Relaxed crystal structures

RbRuTeO6 (Imma), relaxed in r2SCAN:
{"group": "Imma", "cell": {"a": 7.188, "b": 7.12, "c": 10.131}, "sites": [["Rb", "4e", 0, 0.25, 0.6322], ["Ru", "4a", 0, 0, 0], ["Te", "4c", 0.25, 0.25, 0.25], ["O", "4e", 0, 0.25, 0.943], ["O", "4e", 0, 0.25, 0.3242], ["O", "16j", 0.1961, 0.0517, 0.1287]]}

RbRu2O5F (I41md), relaxed in r2SCAN:
{"group": "I4_1md", "cell": {"a": 7.264, "c": 9.95}, "sites": [["Rb", "4a", 0, 0, 0.5], ["Ru", "8b", 0, 0.265, 0.1267], ["F", "4a", 0, 0, 0.2109], ["O", "4a", 0, 0, 0.7948], ["O", "16c", 0.1832, 0.1842, 1.0018]]}

RbRuIO6 (Imma), relaxed in r2SCAN:
{"group": "Imma", "cell": {"a": 7.345, "b": 7.031, "c": 10.045}, "sites": [["Rb", "4e", 0, 0.25, 0.6275], ["Ru", "4a", 0, 0, 0], ["I", "4c", 0.25, 0.25, 0.25], ["O", "4e", 0, 0.25, 0.9358], ["O", "4e", 0, 0.25, 0.3179], ["O", "16j", 0.2073, 0.0554, 0.1254]]}

RbRu2O5F (I-4m2), relaxed in r2SCAN:
{"group": "I-4m2", "cell": {"a": 7.262, "c": 9.92}, "sites": [["Rb", "2b", 0, 0, 0.5], ["Rb", "2d", 0, 0.5, 0.75], ["Ru", "8i", 0.265, 0, 0.88], ["F", "4e", 0, 0, 0.2058], ["O", "4f", 0, 0.5, 0.0386], ["O", "8g", 0.1841, 0.1841, 0], ["O", "8h", 0.1838, 0.6838, 0.25]]}

RbRu2O5F (I41md), relaxed in HSE06:
{"group": "I4_1md", "cell": {"a": 7.251, "c": 9.931}, "sites": [["Rb", "4a", 0, 0, 0.5], ["Ru", "8b", 0, 0.2658, 0.1262], ["F", "4a", 0, 0, 0.2063], ["O", "4a", 0, 0, 0.7951], ["O", "16c", 0.1829, 0.1842, -0.0023]]}

RbRuO4 (Pnma), relaxed in r2SCAN:
{"group": "Pnma", "cell": {"a": 5.454, "b": 5.759, "c": 13.69}, "sites": [["Rb", "4c", -0.0247, 0.25, 0.1287], ["Ru", "4c", 0.0454, 0.25, 0.6164], ["O", "4c", 0.8794, 0.25, 0.5095], ["O", "4c", 0.3524, 0.25, 0.5841], ["O", "8d", -0.0237, 0.0106, 0.6867]]}
